Relaxed structures: Im-3m Na(110) on R-3m MoB2(10-11)

5 cells of Na(110) on 3 of MoB2(10-11), with [1-13] along [1-10-1]; the film is strained by +3.6% and −1.1% in the plane and −1.4% along its normal. The learned potential PET-MAD placed the film on the substrate, for up to three pairs of terminations. DFT then relaxed up to 6 Å on each side of the interface, with the rest of the substrate held and the rest of the film rigid, and the same atoms of each slab alone.

The interface (B60Mo30Na20), relaxed in r2SCAN+rVV10:
110
Lattice="1.5047 7.0224 0 -9.0284 0 0 0 0 35.84" pbc="T T F"
B -7.525 2.215 6.914
B -4.515 2.215 6.914
B -1.506 2.215 6.914
Mo -6.019 7.009 7.028
Mo -3.01 7.009 7.028
Mo -0.001 7.009 7.028
Mo -6.018 3.808 7.334
Mo -3.009 3.808 7.334
Mo 0.001 3.808 7.334
B -6.021 1.607 7.359
B -3.011 1.607 7.359
B -0.002 1.607 7.359
B -7.522 5.48 7.706
B -4.513 5.48 7.706
B -1.503 5.48 7.706
B -6.018 5.583 8.713
B -3.009 5.583 8.713
B 0 5.583 8.713
B -6.02 2.493 9.197
B -3.011 2.493 9.197
B -0.001 2.493 9.197
Mo -6.019 0.265 9.434
Mo -3.01 0.265 9.434
Mo 0 0.265 9.434
Mo -7.523 4.149 9.811
Mo -4.514 4.149 9.811
Mo -1.504 4.149 9.811
B -7.524 1.947 10.097
B -4.515 1.947 10.097
B -1.506 1.947 10.097
B -6.019 5.853 10.454
B -3.01 5.853 10.454
B 0 5.853 10.454
B -7.524 5.918 11.333
B -4.515 5.918 11.333
B -1.505 5.918 11.333
B -7.524 2.8 11.736
B -4.514 2.8 11.736
B -1.505 2.8 11.736
Mo -7.524 0.604 12.009
Mo -4.514 0.604 12.009
Mo -1.505 0.604 12.009
Mo -6.019 4.484 12.401
Mo -3.01 4.484 12.401
Mo 0 4.484 12.401
B -6.019 2.288 12.675
B -3.01 2.288 12.675
B 0 2.288 12.675
B -7.524 6.188 13.064
B -4.514 6.188 13.064
B -1.505 6.188 13.064
B -6.019 6.259 13.935
B -3.008 6.258 13.935
B 0 6.258 13.936
B -6.019 3.128 14.318
B -3.007 3.127 14.32
B 0.001 3.127 14.321
Mo -6.013 0.92 14.612
Mo -3.001 0.916 14.615
Mo 0.007 0.919 14.62
Mo -7.532 4.802 14.977
Mo -4.519 4.804 14.967
Mo -1.51 4.798 14.977
B -7.524 2.614 15.233
B -4.514 2.614 15.223
B -1.504 2.612 15.233
B -6.017 6.523 15.664
B -3.008 6.516 15.664
B 0.001 6.524 15.664
B -7.522 6.586 16.556
B -4.512 6.59 16.554
B -1.504 6.581 16.553
B -7.527 3.467 16.963
B -4.512 3.466 16.958
B -1.496 3.465 16.961
Mo -7.525 1.215 17.218
Mo -4.513 1.211 17.188
Mo -1.505 1.211 17.213
Mo -6.007 5.139 17.427
Mo -3.016 5.137 17.439
Mo -0.005 5.133 17.436
B -6.011 2.896 17.608
B -3.002 2.9 17.6
B 0.002 2.909 17.674
B -7.532 6.673 18.426
B -1.508 6.738 18.416
B -4.517 6.75 18.418
B -6.026 6.769 18.996
B -3.009 6.789 19
B -0.007 6.768 19.015
Na -7.278 4.123 19.931
Na -3.65 1.987 20.089
Na -1.487 4.803 20.244
Na -0.033 1.46 20.274
Na -4.542 5.88 20.871
Na -3.212 0.035 23.097
Na -6.532 1.574 23.098
Na -7.444 5.761 23.126
Na -0.8 2.935 23.348
Na -4.078 4.08 23.472
Na -0.367 0.743 26.158
Na -3.677 2.148 26.158
Na -6.987 3.552 26.158
Na -1.269 4.957 26.158
Na -4.58 6.361 26.158
Na -3.225 0.045 29.073
Na -6.536 1.45 29.073
Na -0.818 2.854 29.073
Na -4.128 4.259 29.073
Na -7.439 5.663 29.073

The strained slab of Im-3m Na(110) alone (Na20), relaxed in r2SCAN+rVV10:
20
Lattice="1.5047 7.0224 0 -9.0284 0 0 0 0 22.4" pbc="T T F"
Na -0.357 0.724 6.841
Na -3.674 2.109 6.847
Na -6.967 3.542 6.854
Na -1.254 4.924 6.869
Na -4.566 6.351 6.88
Na -3.189 0.017 9.733
Na -6.52 1.48 9.743
Na -0.797 2.817 9.741
Na -4.102 4.211 9.719
Na -7.398 5.672 9.745
Na -0.388 0.73 12.645
Na -3.698 2.134 12.645
Na -7.008 3.539 12.645
Na -1.29 4.943 12.645
Na -4.601 6.348 12.645
Na -3.246 0.032 15.559
Na -6.557 1.436 15.559
Na -0.839 2.841 15.559
Na -4.149 4.245 15.559
Na -7.46 5.65 15.559

The interface (B60Mo30Na20), relaxed in r2SCAN+rVV10:
110
Lattice="1.5047 7.0224 0 -9.0284 0 0 0 0 35.84" pbc="T T F"
B -6.018 5.699 6.549
B -3.008 5.699 6.549
B 0.001 5.699 6.549
B -6.02 2.522 7.199
B -3.01 2.522 7.199
B -0.001 2.522 7.199
Mo -6.02 0.186 7.269
Mo -3.01 0.186 7.269
Mo -0.001 0.186 7.269
Mo -7.522 4.218 7.519
Mo -4.512 4.218 7.519
Mo -1.503 4.218 7.519
B -7.525 1.92 7.684
B -4.516 1.92 7.684
B -1.506 1.92 7.684
B -6.019 5.837 8.248
B -3.009 5.837 8.248
B 0 5.837 8.248
B -7.524 5.902 9.093
B -4.514 5.902 9.093
B -1.505 5.902 9.093
B -7.525 2.794 9.439
B -4.515 2.794 9.439
B -1.506 2.794 9.439
Mo -7.524 0.594 9.751
Mo -4.514 0.594 9.751
Mo -1.505 0.594 9.751
Mo -6.018 4.478 10.121
Mo -3.008 4.478 10.121
Mo 0.001 4.478 10.121
B -6.02 2.275 10.382
B -3.011 2.275 10.382
B -0.001 2.275 10.382
B -7.524 6.181 10.8
B -4.514 6.181 10.8
B -1.505 6.181 10.8
B -6.019 6.245 11.658
B -3.01 6.245 11.658
B 0 6.245 11.658
B -6.019 3.122 12.047
B -3.01 3.122 12.047
B 0 3.122 12.047
Mo -6.019 0.926 12.321
Mo -3.01 0.926 12.321
Mo 0 0.926 12.321
Mo -7.524 4.807 12.713
Mo -4.514 4.807 12.713
Mo -1.505 4.807 12.713
B -7.524 2.611 12.986
B -4.514 2.611 12.986
B -1.505 2.611 12.986
B -6.019 6.51 13.376
B -3.01 6.51 13.376
B 0 6.51 13.376
B -7.521 6.584 14.238
B -4.514 6.583 14.237
B -1.503 6.586 14.233
B -7.522 3.451 14.641
B -4.517 3.452 14.642
B -1.505 3.452 14.637
Mo -7.512 1.249 14.932
Mo -4.507 1.252 14.929
Mo -1.493 1.251 14.931
Mo -6.025 5.144 15.284
Mo -3.018 5.144 15.277
Mo -0.005 5.145 15.277
B -6.021 2.937 15.589
B -3.01 2.938 15.579
B -0.001 2.937 15.575
B -7.518 6.831 15.962
B -4.516 6.836 15.962
B -1.501 6.832 15.95
B -6.016 6.911 16.836
B -3.011 6.915 16.808
B -0.001 6.91 16.823
B -6.017 3.812 17.283
B -3.004 3.804 17.277
B 0.004 3.813 17.267
Mo -3.007 1.523 17.511
Mo -0.007 1.542 17.508
Mo -6.021 1.529 17.559
Mo -7.522 5.525 17.801
Mo -4.489 5.511 17.801
Mo -1.505 5.509 17.775
B -1.487 3.265 17.945
B -7.531 3.265 17.951
B -4.511 3.264 17.957
B -4.475 0.062 18.512
B -1.517 0.069 18.539
B -7.516 0.044 18.557
Na -2.982 3.06 20.224
Na -6.157 3.931 20.204
Na 0.1 1.274 20.529
Na -0.37 5.311 20.606
Na -4.196 6.957 20.728
Na -2.576 0.631 23.443
Na -5.871 2.074 23.55
Na -3.388 4.774 23.511
Na -6.752 6.153 23.495
Na -0.123 3.347 23.566
Na -8.692 1.291 26.444
Na -2.974 2.696 26.444
Na -6.284 4.1 26.444
Na -0.566 5.505 26.444
Na -3.876 6.909 26.444
Na -2.522 0.593 29.359
Na -5.832 1.997 29.359
Na -0.114 3.402 29.359
Na -3.425 4.806 29.359
Na -6.735 6.211 29.359

The interface (B60Mo30Na20), relaxed in r2SCAN+rVV10:
110
Lattice="1.5047 7.0224 0 -9.0284 0 0 0 0 38.4" pbc="T T F"
B -7.52 5.652 7.606
B -4.511 5.652 7.606
B -1.501 5.652 7.606
B -6.016 5.697 8.143
B -3.006 5.697 8.143
B 0.003 5.697 8.143
B -6.021 2.556 9.044
B -3.011 2.556 9.044
B -0.002 2.556 9.044
Mo -6.018 0.267 9.092
Mo -3.009 0.267 9.092
Mo 0.001 0.267 9.092
Mo -7.521 4.213 9.363
Mo -4.512 4.213 9.363
Mo -1.502 4.213 9.363
B -7.526 1.944 9.553
B -4.516 1.944 9.553
B -1.507 1.944 9.553
B -6.019 5.864 10.009
B -3.01 5.864 10.009
B 0 5.864 10.009
B -7.523 5.92 10.884
B -4.514 5.92 10.884
B -1.504 5.92 10.884
B -7.525 2.792 11.292
B -4.515 2.792 11.292
B -1.506 2.792 11.292
Mo -7.524 0.597 11.581
Mo -4.515 0.597 11.581
Mo -1.505 0.597 11.581
Mo -6.017 4.485 11.925
Mo -3.008 4.485 11.925
Mo 0.001 4.485 11.925
B -6.02 2.276 12.213
B -3.011 2.276 12.213
B -0.001 2.276 12.213
B -7.524 6.18 12.611
B -4.515 6.18 12.611
B -1.505 6.18 12.611
B -6.019 6.245 13.474
B -3.01 6.245 13.474
B 0 6.245 13.474
B -6.019 3.122 13.863
B -3.01 3.122 13.863
B 0 3.122 13.863
Mo -6.019 0.926 14.137
Mo -3.01 0.926 14.137
Mo 0 0.926 14.137
Mo -7.524 4.807 14.529
Mo -4.514 4.807 14.529
Mo -1.505 4.807 14.529
B -7.524 2.611 14.803
B -4.514 2.611 14.803
B -1.505 2.611 14.803
B -6.02 6.512 15.205
B -3.008 6.511 15.203
B 0.002 6.511 15.206
B -7.522 6.593 16.088
B -4.513 6.592 16.082
B -1.501 6.593 16.083
B -7.526 3.449 16.44
B -4.514 3.448 16.436
B -1.502 3.449 16.438
Mo -7.521 1.254 16.732
Mo -4.506 1.255 16.723
Mo -1.494 1.254 16.733
Mo -6.025 5.162 17.096
Mo -3.015 5.16 17.091
Mo -0.004 5.159 17.102
B -6.022 2.937 17.369
B -3.01 2.937 17.367
B -0.002 2.935 17.377
B -4.512 6.83 17.841
B -1.498 6.831 17.842
B -7.52 6.826 17.859
B -6.014 6.959 18.83
B -3.004 6.958 18.803
B 0.004 6.965 18.83
B -6.013 3.833 19.095
B -2.998 3.831 19.094
B 0.002 3.829 19.105
Mo -5.999 1.615 19.172
Mo -3.018 1.623 19.169
Mo 0.012 1.612 19.198
Mo -4.5 5.429 19.546
Mo -1.503 5.429 19.55
Mo -7.521 5.432 19.576
B -7.516 3.224 19.734
B -4.503 3.232 19.727
B -1.505 3.225 19.761
Na -7.371 0.102 21.829
Na -1.797 0.427 21.787
Na -5.967 3.417 21.912
Na 0.033 3.728 21.945
Na -3.015 4.154 21.981
Na -4.599 0.353 24.462
Na 0.226 5.86 24.943
Na -7.914 1.759 25.039
Na -2.199 2.996 25.137
Na -5.464 4.628 25.075
Na -1.764 1.002 27.935
Na -5.074 2.407 27.935
Na 0.644 3.811 27.935
Na -2.667 5.216 27.935
Na -5.977 6.62 27.935
Na -4.622 0.304 30.849
Na -7.933 1.709 30.849
Na -2.215 3.113 30.849
Na -5.525 4.518 30.849
Na 0.193 5.922 30.849
